Relaxed structures from a DFT study of Sn on Ge's site at the 90° Shockley partial in Ge (Fd-3m)

They can include metastable forms and reference structures, such as a clean host or a free molecule. Learned potentials proposed many of the starting structures, and made any amorphous part.

The defect in the dipole's cell (Ge575Sn, charge +2), relaxed in r2SCAN:
576
Lattice="19.6666 -19.7399 -0.006 21.9507 19.7399 -0.0039 0 0 16.0607" pbc="T T T"
Ge 24.102 -13.556 0.041
Ge 19.495 -12.734 0.039
Ge 26.372 -12.689 0.029
Ge 12.454 -10.276 0.036
Ge 19.46 -10.269 -0.007
Ge 14.793 -9.446 -0.001
Ge 32.079 6.056 0.044
Ge 27.417 9.464 -0.002
Ge 22.751 10.284 -0.006
Ge 29.75 10.31 0.041
Ge 15.839 12.7 0.031
Ge 22.718 12.749 0.042
Ge 18.11 13.563 0.045
Ge 21.937 -16.853 0.105
Ge 17.307 -16.016 0.103
Ge 17.183 -13.553 0.05
Ge 7.799 -6.931 0.062
Ge 10.133 -6.036 0.053
Ge 10.122 -3.515 0.075
Ge 33.171 -3.031 0.116
Ge 5.281 -2.866 0.119
Ge 36.956 2.881 0.121
Ge 9.041 3.03 0.118
Ge 32.097 3.529 0.094
Ge 4.543 3.728 0.104
Ge 34.41 6.959 0.052
Ge 25.03 13.569 0.051
Ge 18.007 16.019 0.106
Ge 24.924 16.033 0.099
Ge 20.279 16.863 0.109
Ge 39.631 -0.412 0.203
Ge 2.588 0.423 0.208
Ge 4.941 -0.406 0.273
Ge 37.28 0.417 0.271
Ge 32.725 -0.658 0.557
Ge 9.486 0.652 0.551
Ge 30.343 -0.657 1.483
Ge 11.861 0.667 1.491
Ge 16.444 -0.414 1.761
Ge 23.4 -0.401 1.818
Ge 18.802 0.412 1.821
Ge 25.76 0.426 1.755
Ge 29.776 -10.225 1.934
Ge 32.088 -7.09 1.928
Ge 25.228 -6.984 1.937
Ge 20.661 -6.161 1.938
Ge 27.528 -6.183 1.911
Ge 20.775 -3.695 1.896
Ge 27.587 -3.742 1.871
Ge 13.729 -3.629 1.899
Ge 29.9 -3.038 1.856
Ge 16.129 -2.864 1.89
Ge 23.107 -2.856 1.883
Ge 19.096 2.867 1.887
Ge 26.075 2.876 1.885
Ge 12.307 3.047 1.862
Ge 28.479 3.643 1.888
Ge 21.425 3.708 1.897
Ge 14.618 3.753 1.873
Ge 14.68 6.193 1.918
Ge 21.547 6.173 1.942
Ge 16.981 6.996 1.938
Ge 23.875 6.999 1.95
Ge 10.122 7.101 1.937
Ge 12.434 10.235 1.939
Ge 22.955 -12.731 2.041
Ge 15.968 -10.269 2.011
Ge 22.915 -10.271 1.993
Ge 18.297 -9.453 1.995
Ge 11.288 -9.419 2.045
Ge 25.207 -9.432 1.979
Ge 18.332 -6.985 1.951
Ge 11.303 -6.909 2.047
Ge 34.363 -6.253 2.041
Ge 13.661 -6.114 1.959
Ge 28.547 6.128 1.954
Ge 7.849 6.258 2.048
Ge 30.906 6.926 2.039
Ge 17.004 9.444 1.983
Ge 30.92 9.437 2.042
Ge 23.913 9.467 1.998
Ge 19.296 10.283 1.996
Ge 26.241 10.284 2.01
Ge 19.259 12.742 2.047
Ge 18.489 -16.846 2.117
Ge 20.78 -16.017 2.106
Ge 13.669 -13.585 2.069
Ge 20.66 -13.557 2.053
Ge 15.994 -12.744 2.052
Ge 6.59 -6.137 2.074
Ge 34.302 -3.822 2.108
Ge 6.51 -3.663 2.114
Ge 36.523 -2.888 2.115
Ge 8.83 -2.765 2.122
Ge 33.381 2.778 2.129
Ge 5.691 2.898 2.122
Ge 35.704 3.679 2.103
Ge 7.914 3.826 2.113
Ge 26.218 12.758 2.053
Ge 21.553 13.57 2.055
Ge 21.442 16.031 2.108
Ge 23.736 16.858 2.116
Ge 1.475 -0.416 2.211
Ge 40.746 0.427 2.203
Ge 36.162 -0.433 2.301
Ge 6.053 0.446 2.304
Ge 8.431 -0.323 2.489
Ge 33.78 0.333 2.486
Ge 12.925 -0.313 3.573
Ge 29.281 0.323 3.567
Ge 26.882 -0.412 3.737
Ge 15.322 0.424 3.743
Ge 19.926 -0.416 3.834
Ge 22.277 0.428 3.831
Ge 28.63 -9.443 3.943
Ge 28.63 -7.023 3.924
Ge 30.947 -6.323 3.923
Ge 24.113 -6.145 3.938
Ge 30.949 -3.921 3.889
Ge 17.281 -3.696 3.904
Ge 24.22 -3.682 3.895
Ge 19.639 -2.873 3.899
Ge 26.537 -2.859 3.87
Ge 12.558 -2.762 3.898
Ge 29.649 2.774 3.889
Ge 15.667 2.871 3.874
Ge 22.566 2.885 3.898
Ge 17.982 3.695 3.895
Ge 24.926 3.709 3.898
Ge 11.259 3.931 3.895
Ge 18.094 6.157 3.943
Ge 11.262 6.333 3.933
Ge 13.578 7.033 3.93
Ge 13.58 9.453 3.95
Ge 26.372 -12.688 4.044
Ge 19.459 -10.27 4.008
Ge 26.338 -10.252 3.992
Ge 14.792 -9.447 4.014
Ge 21.771 -9.445 3.995
Ge 14.823 -6.962 3.971
Ge 21.803 -6.981 3.951
Ge 17.175 -6.164 3.953
Ge 25.034 6.177 3.952
Ge 20.404 6.993 3.952
Ge 27.386 6.977 3.966
Ge 20.44 9.457 3.999
Ge 27.418 9.462 4.013
Ge 15.873 10.26 3.995
Ge 22.75 10.284 4.009
Ge 29.756 10.295 4.048
Ge 15.841 12.695 4.048
Ge 21.944 -16.852 4.119
Ge 17.293 -16.019 4.11
Ge 17.182 -13.555 4.065
Ge 24.103 -13.555 4.056
Ge 19.495 -12.735 4.054
Ge 12.454 -10.279 4.051
Ge 7.801 -6.94 4.073
Ge 10.133 -6.038 4.067
Ge 10.121 -3.517 4.089
Ge 33.17 -3.021 4.124
Ge 5.281 -2.863 4.134
Ge 36.935 2.879 4.124
Ge 9.04 3.03 4.134
Ge 32.089 3.532 4.082
Ge 4.548 3.729 4.12
Ge 32.076 6.055 4.061
Ge 34.408 6.956 4.066
Ge 22.718 12.749 4.057
Ge 18.108 13.566 4.059
Ge 25.03 13.569 4.066
Ge 18.004 16.024 4.118
Ge 24.925 16.033 4.114
Ge 20.277 16.864 4.123
Ge 39.628 -0.411 4.216
Ge 2.59 0.424 4.223
Ge 4.942 -0.404 4.289
Ge 37.273 0.418 4.284
Ge 32.726 -0.643 4.563
Ge 9.486 0.653 4.566
Ge 30.347 -0.656 5.5
Ge 11.861 0.667 5.507
Ge 16.444 -0.414 5.774
Ge 23.399 -0.401 5.833
Ge 18.802 0.413 5.834
Ge 25.759 0.426 5.769
Ge 29.776 -10.225 5.949
Ge 32.088 -7.091 5.943
Ge 27.529 -6.182 5.926
Ge 20.774 -3.696 5.911
Ge 27.588 -3.742 5.886
Ge 13.729 -3.629 5.914
Ge 29.901 -3.037 5.872
Ge 16.129 -2.864 5.904
Ge 23.106 -2.856 5.898
Ge 19.096 2.867 5.898
Ge 26.075 2.876 5.9
Ge 12.307 3.047 5.878
Ge 28.479 3.642 5.905
Ge 21.426 3.708 5.905
Ge 14.618 3.753 5.889
Ge 14.68 6.194 5.934
Ge 15.968 -10.269 6.026
Ge 22.915 -10.271 6.008
Ge 18.297 -9.453 6.01
Ge 25.207 -9.432 5.994
Ge 18.332 -6.985 5.966
Ge 25.228 -6.984 5.952
Ge 20.661 -6.161 5.953
Ge 13.661 -6.114 5.974
Ge 28.547 6.128 5.97
Ge 21.547 6.173 5.955
Ge 16.981 6.995 5.954
Ge 23.876 7 5.962
Ge 10.122 7.101 5.952
Ge 17.005 9.443 6
Ge 23.913 9.467 6.011
Ge 12.434 10.235 5.954
Ge 19.296 10.283 6.01
Ge 26.241 10.284 6.024
Ge 18.489 -16.846 6.121
Ge 20.781 -16.017 6.115
Ge 13.669 -13.584 6.082
Ge 20.66 -13.557 6.068
Ge 15.994 -12.744 6.066
Ge 22.955 -12.73 6.057
Ge 11.289 -9.419 6.059
Ge 11.303 -6.909 6.062
Ge 34.362 -6.25 6.053
Ge 6.59 -6.137 6.084
Ge 34.299 -3.818 6.117
Ge 6.51 -3.663 6.126
Ge 36.522 -2.887 6.13
Ge 8.83 -2.765 6.136
Ge 33.382 2.777 6.113
Ge 5.691 2.898 6.14
Ge 35.705 3.679 6.117
Ge 7.913 3.826 6.13
Ge 7.849 6.258 6.064
Ge 30.906 6.926 6.057
Ge 30.92 9.437 6.057
Ge 19.259 12.742 6.06
Ge 26.218 12.759 6.067
Ge 21.553 13.57 6.07
Ge 21.443 16.031 6.122
Ge 23.736 16.858 6.13
Ge 1.475 -0.416 6.224
Ge 40.746 0.427 6.215
Ge 36.161 -0.432 6.316
Ge 6.053 0.446 6.32
Ge 8.432 -0.324 6.504
Ge 33.78 0.334 6.499
Ge 12.927 -0.312 7.588
Ge 29.278 0.322 7.581
Ge 19.923 -0.416 7.848
Ge 26.879 -0.413 7.752
Ge 15.324 0.424 7.758
Ge 22.274 0.427 7.845
Ge 28.629 -7.026 7.938
Ge 30.945 -6.327 7.938
Ge 30.947 -3.927 7.904
Ge 17.28 -3.696 7.919
Ge 24.219 -3.683 7.91
Ge 19.638 -2.873 7.913
Ge 26.537 -2.86 7.885
Ge 12.559 -2.76 7.913
Ge 29.648 2.772 7.905
Ge 15.67 2.871 7.888
Ge 22.557 2.885 7.908
Ge 17.986 3.694 7.91
Ge 24.91 3.711 7.904
Ge 11.259 3.932 7.91
Ge 11.262 6.333 7.948
Ge 13.579 7.034 7.945
Ge 19.46 -10.269 8.023
Ge 26.337 -10.254 8.007
Ge 14.793 -9.446 8.029
Ge 21.771 -9.444 8.01
Ge 28.628 -9.444 7.958
Ge 14.823 -6.961 7.986
Ge 21.803 -6.98 7.966
Ge 17.175 -6.164 7.968
Ge 24.113 -6.145 7.953
Ge 18.096 6.156 7.958
Ge 25.031 6.178 7.966
Ge 20.405 6.993 7.966
Ge 27.385 6.978 7.981
Ge 13.58 9.454 7.965
Ge 20.44 9.457 8.014
Ge 27.417 9.464 8.027
Ge 15.872 10.263 8.011
Ge 22.751 10.284 8.024
Ge 21.937 -16.853 8.135
Ge 17.308 -16.017 8.118
Ge 17.183 -13.554 8.08
Ge 24.102 -13.556 8.071
Ge 19.495 -12.734 8.069
Ge 26.371 -12.689 8.059
Ge 12.454 -10.277 8.066
Ge 7.8 -6.932 8.084
Ge 10.133 -6.036 8.081
Ge 10.122 -3.515 8.104
Ge 33.167 -3.029 8.135
Ge 5.282 -2.866 8.149
Ge 36.957 2.882 8.129
Ge 9.041 3.03 8.149
Ge 32.096 3.529 8.07
Ge 4.543 3.728 8.136
Ge 32.079 6.055 8.078
Ge 34.41 6.959 8.079
Ge 29.751 10.309 8.056
Ge 15.839 12.7 8.063
Ge 22.718 12.749 8.072
Ge 18.109 13.564 8.073
Ge 25.03 13.569 8.081
Ge 18.007 16.019 8.13
Ge 24.925 16.033 8.129
Ge 20.279 16.863 8.137
Ge 39.631 -0.412 8.229
Ge 2.588 0.423 8.238
Ge 4.941 -0.406 8.304
Ge 37.281 0.418 8.295
Ge 32.722 -0.654 8.572
Ge 9.486 0.652 8.582
Ge 30.34 -0.658 9.514
Ge 11.862 0.666 9.522
Ge 16.445 -0.413 9.79
Ge 23.394 -0.402 9.846
Ge 25.751 0.424 9.782
Ge 27.528 -6.184 9.941
Ge 20.773 -3.696 9.925
Ge 27.586 -3.744 9.901
Ge 13.729 -3.626 9.929
Ge 29.9 -3.04 9.886
Ge 16.13 -2.863 9.92
Ge 23.104 -2.857 9.912
Ge 18.804 0.413 9.85
Ge 19.099 2.867 9.915
Ge 26.051 2.877 9.903
Ge 12.308 3.047 9.893
Ge 28.441 3.643 9.901
Ge 21.429 3.708 9.922
Ge 14.62 3.753 9.904
Ge 14.681 6.193 9.949
Ge 15.969 -10.267 10.041
Ge 22.914 -10.272 10.023
Ge 29.776 -10.224 9.964
Ge 18.298 -9.452 10.025
Ge 25.206 -9.433 10.009
Ge 32.088 -7.089 9.959
Ge 18.332 -6.984 9.981
Ge 25.227 -6.985 9.967
Ge 20.66 -6.161 9.968
Ge 13.663 -6.111 9.988
Ge 33.449 2.737 10.045
Ge 28.544 6.131 9.986
Ge 21.547 6.173 9.971
Ge 16.981 6.996 9.969
Ge 23.876 6.999 9.978
Ge 10.122 7.101 9.967
Ge 17.005 9.444 10.014
Ge 23.914 9.467 10.027
Ge 12.434 10.236 9.97
Ge 19.297 10.282 10.025
Ge 26.242 10.285 10.039
Ge 18.48 -16.846 10.142
Ge 20.774 -16.019 10.134
Ge 13.667 -13.581 10.097
Ge 20.658 -13.559 10.084
Ge 15.993 -12.742 10.082
Ge 22.954 -12.731 10.072
Ge 11.29 -9.413 10.073
Ge 11.304 -6.906 10.076
Ge 34.361 -6.246 10.07
Ge 6.591 -6.14 10.101
Ge 34.299 -3.812 10.135
Ge 6.511 -3.665 10.143
Ge 36.529 -2.896 10.143
Ge 35.733 3.682 10.114
Ge 7.913 3.826 10.145
Ge 7.849 6.258 10.079
Ge 30.898 6.957 10.057
Ge 30.914 9.457 10.061
Ge 19.259 12.742 10.075
Ge 26.218 12.759 10.082
Ge 21.553 13.57 10.085
Ge 21.442 16.031 10.137
Ge 23.736 16.858 10.145
Ge 8.83 -2.765 10.152
Ge 1.473 -0.415 10.24
Ge 40.743 0.427 10.231
Ge 5.689 2.898 10.154
Ge 36.178 -0.445 10.325
Ge 6.052 0.445 10.335
Ge 8.431 -0.324 10.519
Ge 33.805 0.313 10.492
Ge 12.927 -0.312 11.603
Ge 29.24 0.289 11.597
Ge 26.854 -0.433 11.768
Ge 15.324 0.424 11.774
Ge 30.953 -3.917 11.92
Ge 17.283 -3.692 11.934
Ge 24.211 -3.69 11.925
Ge 19.64 -2.871 11.929
Ge 26.525 -2.873 11.9
Ge 12.559 -2.761 11.929
Ge 19.926 -0.415 11.864
Ge 22.277 0.429 11.862
Ge 29.515 2.73 11.912
Ge 15.67 2.871 11.904
Ge 22.563 2.886 11.928
Ge 17.987 3.694 11.925
Ge 24.919 3.71 11.928
Ge 11.259 3.931 11.925
Ge 19.458 -10.272 12.039
Ge 26.338 -10.252 12.022
Ge 14.801 -9.433 12.044
Ge 21.769 -9.447 12.025
Ge 28.63 -9.441 11.973
Ge 14.828 -6.952 12.001
Ge 21.8 -6.984 11.982
Ge 28.631 -7.021 11.954
Ge 30.948 -6.319 11.954
Ge 17.179 -6.159 11.983
Ge 24.109 -6.15 11.969
Ge 18.096 6.156 11.973
Ge 25.031 6.178 11.982
Ge 11.262 6.333 11.963
Ge 13.579 7.033 11.96
Ge 20.405 6.993 11.982
Ge 27.383 6.98 11.996
Ge 13.58 9.453 11.98
Ge 20.441 9.457 12.029
Ge 27.417 9.465 12.043
Ge 15.872 10.263 12.025
Ge 22.751 10.284 12.039
Ge 17.29 -16.021 12.141
Ge 17.18 -13.557 12.095
Ge 24.103 -13.555 12.086
Ge 19.493 -12.737 12.084
Ge 26.372 -12.688 12.074
Ge 12.466 -10.258 12.081
Ge 7.801 -6.937 12.103
Ge 10.133 -6.037 12.097
Ge 10.122 -3.516 12.12
Sn 32.072 3.512 12.122
Ge 32.072 6.171 12.092
Ge 34.421 6.987 12.096
Ge 29.754 10.301 12.078
Ge 15.839 12.699 12.078
Ge 22.718 12.749 12.087
Ge 18.11 13.562 12.089
Ge 25.03 13.569 12.096
Ge 18.008 16.017 12.147
Ge 24.924 16.033 12.144
Ge 21.938 -16.853 12.15
Ge 33.171 -3.008 12.154
Ge 5.281 -2.866 12.164
Ge 39.628 -0.412 12.247
Ge 36.933 2.874 12.156
Ge 9.041 3.029 12.164
Ge 4.543 3.729 12.15
Ge 20.279 16.863 12.154
Ge 4.941 -0.406 12.319
Ge 2.588 0.423 12.253
Ge 37.273 0.413 12.315
Ge 32.732 -0.624 12.589
Ge 9.486 0.652 12.597
Ge 30.348 -0.648 13.528
Ge 11.862 0.666 13.537
Ge 16.445 -0.413 13.806
Ge 25.752 0.424 13.803
Ge 20.773 -3.696 13.942
Ge 27.59 -3.74 13.916
Ge 13.729 -3.627 13.945
Ge 29.905 -3.032 13.902
Ge 16.13 -2.863 13.935
Ge 23.104 -2.857 13.929
Ge 23.395 -0.402 13.866
Ge 18.804 0.413 13.866
Ge 19.099 2.867 13.931
Ge 26.05 2.876 13.943
Ge 12.308 3.047 13.908
Ge 28.441 3.64 13.948
Ge 21.429 3.708 13.939
Ge 14.62 3.753 13.919
Ge 22.914 -10.271 14.038
Ge 29.776 -10.224 13.979
Ge 18.298 -9.452 14.041
Ge 25.207 -9.432 14.025
Ge 32.089 -7.09 13.973
Ge 18.332 -6.984 13.997
Ge 25.228 -6.984 13.982
Ge 20.66 -6.161 13.984
Ge 27.53 -6.181 13.957
Ge 13.662 -6.111 14.005
Ge 28.544 6.129 13.998
Ge 14.681 6.193 13.964
Ge 21.547 6.173 13.987
Ge 16.981 6.996 13.984
Ge 23.876 6.999 13.994
Ge 10.122 7.101 13.982
Ge 17.005 9.444 14.029
Ge 23.914 9.467 14.043
Ge 12.434 10.236 13.985
Ge 19.297 10.282 14.041
Ge 20.774 -16.019 14.148
Ge 13.667 -13.58 14.115
Ge 20.659 -13.558 14.098
Ge 15.993 -12.743 14.097
Ge 22.954 -12.731 14.087
Ge 15.969 -10.267 14.057
Ge 11.289 -9.413 14.091
Ge 11.304 -6.906 14.094
Ge 34.361 -6.245 14.083
Ge 6.591 -6.14 14.117
Ge 34.299 -3.812 14.149
Ge 7.849 6.258 14.094
Ge 30.895 6.959 14.101
Ge 30.913 9.458 14.099
Ge 26.242 10.284 14.055
Ge 19.259 12.742 14.092
Ge 26.218 12.759 14.098
Ge 21.553 13.57 14.101
Ge 18.48 -16.846 14.158
Ge 6.511 -3.665 14.158
Ge 36.529 -2.898 14.162
Ge 8.83 -2.766 14.167
Ge 40.743 0.427 14.248
Ge 5.689 2.898 14.169
Ge 35.733 3.682 14.168
Ge 7.913 3.826 14.16
Ge 21.442 16.031 14.153
Ge 23.736 16.858 14.161
Ge 1.473 -0.415 14.255
Ge 6.052 0.445 14.35
Ge 33.451 2.734 14.261
Ge 36.174 -0.449 14.351
Ge 8.431 -0.324 14.534
Ge 33.798 0.298 14.552
Ge 12.927 -0.312 15.619
Ge 29.28 0.325 15.612
Ge 26.88 -0.412 15.783
Ge 15.324 0.424 15.789
Ge 30.948 -3.923 15.935
Ge 17.28 -3.696 15.95
Ge 24.22 -3.682 15.94
Ge 19.638 -2.873 15.945
Ge 26.538 -2.858 15.915
Ge 12.559 -2.76 15.944
Ge 19.924 -0.417 15.881
Ge 22.274 0.427 15.879
Ge 29.65 2.774 15.932
Ge 15.669 2.871 15.919
Ge 22.556 2.885 15.949
Ge 17.986 3.694 15.941
Ge 11.259 3.931 15.94
Ge 26.337 -10.253 16.037
Ge 21.772 -9.444 16.04
Ge 28.629 -9.444 15.988
Ge 14.823 -6.961 16.017
Ge 21.804 -6.98 15.997
Ge 28.629 -7.024 15.969
Ge 30.946 -6.325 15.968
Ge 17.175 -6.164 15.999
Ge 24.114 -6.144 15.984
Ge 24.909 3.711 15.952
Ge 18.096 6.156 15.988
Ge 25.031 6.178 15.999
Ge 11.262 6.333 15.978
Ge 13.579 7.034 15.975
Ge 20.405 6.993 15.998
Ge 27.384 6.977 16.012
Ge 13.58 9.454 15.995
Ge 20.44 9.457 16.045
Ge 15.872 10.263 16.039
